Relaxed structures: Fm-3m ScN(100) on Pm-3m CsHgF3(100)

2 cells of ScN(100) on 1 of CsHgF3(100), with [010] along [010]; the film is strained by +1.5% and +1.5% in the plane and −0.4% along its normal. The learned potential PET-MAD placed the film on the substrate, for up to three pairs of terminations. DFT then relaxed up to 6 Å on each side of the interface, with the rest of the substrate held and the rest of the film rigid, and the same atoms of each slab alone.

The interface (5 Cs, 15 F, 5 Hg, 20 N and 20 Sc atoms), relaxed in r2SCAN+rVV10:
65
Lattice="4.5725 0 0 0 4.5725 0 0 0 56" pbc="T T F"
F 2.279 2.288 6.617
Cs 4.567 4.571 6.828
F 2.279 0.001 8.912
Hg 2.284 2.289 8.861
F 4.57 2.275 8.911
F 2.284 2.283 11.151
Cs 4.569 4.569 11.201
F 2.286 0 13.438
F 0 2.286 13.438
Hg 2.286 2.286 13.438
Cs 0 0 15.725
F 2.286 2.286 15.725
F 2.286 0 18.011
F 0 2.286 18.011
Hg 2.286 2.286 18.011
Cs 0 0 20.297
F 2.286 2.286 20.297
F 2.286 0 22.583
F 0 2.286 22.583
Hg 2.286 2.286 22.583
F 2.273 2.271 24.895
Cs 4.54 4.537 24.883
F 4.529 2.124 27.117
Hg 2.247 2.244 27.125
F 2.141 4.525 27.115
Sc 4.487 2.197 29.332
Sc 2.205 4.479 29.332
N 2.2 2.192 29.358
N 4.469 4.458 29.42
N 4.488 2.186 31.547
N 2.195 4.479 31.546
Sc 4.485 4.477 31.54
Sc 2.198 2.189 31.574
N 2.198 2.189 33.77
Sc 4.484 2.189 33.779
Sc 2.198 4.475 33.779
N 4.482 4.473 33.799
Sc 2.197 2.188 36.002
N 4.484 2.188 36.002
N 2.197 4.475 36.002
Sc 4.484 4.475 36.002
N 2.197 2.188 38.244
Sc 4.484 2.188 38.244
Sc 2.197 4.475 38.244
N 4.484 4.475 38.244
Sc 2.197 2.188 40.486
N 4.484 2.188 40.486
N 2.197 4.475 40.486
Sc 4.484 4.475 40.486
N 2.197 2.188 42.728
Sc 4.484 2.188 42.728
Sc 2.197 4.475 42.728
N 4.484 4.475 42.728
Sc 2.197 2.188 44.971
N 4.484 2.188 44.971
N 2.197 4.475 44.971
Sc 4.484 4.475 44.971
N 2.196 2.188 47.195
Sc 4.486 2.188 47.179
Sc 2.2 4.474 47.179
N 4.483 4.474 47.195
Sc 2.198 2.186 49.331
Sc 4.484 4.473 49.331
N 4.484 2.188 49.361
N 2.197 4.474 49.361

The strained slab of Fm-3m ScN(100) alone (20 N and 20 Sc atoms), relaxed in r2SCAN+rVV10:
40
Lattice="4.5725 0 0 0 4.5725 0 0 0 33.6" pbc="T T F"
N 2.186 2.178 6.804
Sc 4.471 2.176 6.812
Sc 2.185 4.462 6.812
N 4.471 4.464 6.804
Sc 2.185 2.176 8.97
N 4.471 2.177 8.964
N 2.185 4.463 8.964
Sc 4.472 4.463 8.97
N 2.185 2.177 11.201
Sc 4.471 2.176 11.199
Sc 2.185 4.463 11.199
N 4.471 4.463 11.201
Sc 2.185 2.177 13.418
N 4.471 2.177 13.418
N 2.185 4.463 13.418
Sc 4.471 4.463 13.418
N 2.185 2.177 15.66
Sc 4.471 2.177 15.66
Sc 2.185 4.463 15.66
N 4.471 4.463 15.66
Sc 2.185 2.177 17.902
N 4.471 2.177 17.902
N 2.185 4.463 17.902
Sc 4.471 4.463 17.902
N 2.185 2.177 20.144
Sc 4.471 2.177 20.144
Sc 2.185 4.463 20.144
N 4.471 4.463 20.144
Sc 2.185 2.177 22.386
N 4.471 2.177 22.386
N 2.185 4.463 22.386
Sc 4.471 4.463 22.386
N 2.184 2.177 24.611
Sc 4.474 2.177 24.594
Sc 2.188 4.463 24.594
N 4.471 4.463 24.611
Sc 2.186 2.175 26.747
Sc 4.472 4.461 26.747
N 4.471 2.176 26.777
N 2.185 4.463 26.777

The interface (5 Cs, 15 F, 5 Hg, 20 N and 20 Sc atoms), relaxed in r2SCAN+rVV10:
65
Lattice="4.5725 0 0 0 4.5725 0 0 0 57.6" pbc="T T F"
F 2.281 0 7.127
Hg 2.282 2.286 7.115
F 4.571 2.28 7.132
F 2.284 2.28 9.435
Cs 4.569 4.569 9.37
F 2.286 0 11.707
F 0 2.286 11.707
Hg 2.286 2.286 11.707
Cs 0 0 13.993
F 2.286 2.286 13.993
F 2.286 0 16.279
F 0 2.286 16.279
Hg 2.286 2.286 16.279
Cs 0 0 18.566
F 2.286 2.286 18.566
F 2.286 0 20.852
F 0 2.286 20.852
Hg 2.286 2.286 20.852
Cs 0.002 4.569 23.045
F 2.29 2.28 23.154
F 0.007 2.267 25.517
Hg 2.293 2.273 25.49
F 2.292 4.559 25.517
Cs 0.003 4.551 27.435
F 2.316 2.291 28.165
Sc 2.318 2.292 30.282
N 2.319 0.007 30.495
N 0.032 2.293 30.495
Sc 0.033 0.007 30.584
N 0.033 0.007 32.673
Sc 2.319 0.007 32.66
Sc 0.033 2.293 32.66
N 2.319 2.293 32.694
Sc 0.033 0.007 34.909
N 2.319 0.007 34.913
N 0.033 2.293 34.913
Sc 2.319 2.293 34.88
N 0.033 0.007 37.124
Sc 2.319 0.007 37.124
Sc 0.033 2.293 37.124
N 2.319 2.293 37.124
Sc 0.033 0.007 39.366
N 2.319 0.007 39.366
N 0.033 2.293 39.366
Sc 2.319 2.293 39.366
N 0.033 0.007 41.608
Sc 2.319 0.007 41.608
Sc 0.033 2.293 41.608
N 2.319 2.293 41.608
Sc 0.033 0.007 43.85
N 2.319 0.007 43.85
N 0.033 2.293 43.85
Sc 2.319 2.293 43.85
N 0.033 0.007 46.093
Sc 2.319 0.007 46.093
Sc 0.033 2.293 46.093
N 2.319 2.293 46.093
Sc 0.035 0.006 48.3
N 2.318 0.006 48.317
N 0.032 2.293 48.317
Sc 2.321 2.293 48.3
N 0.033 0.006 50.483
Sc 2.32 0.004 50.453
Sc 0.033 2.291 50.453
N 2.319 2.292 50.483
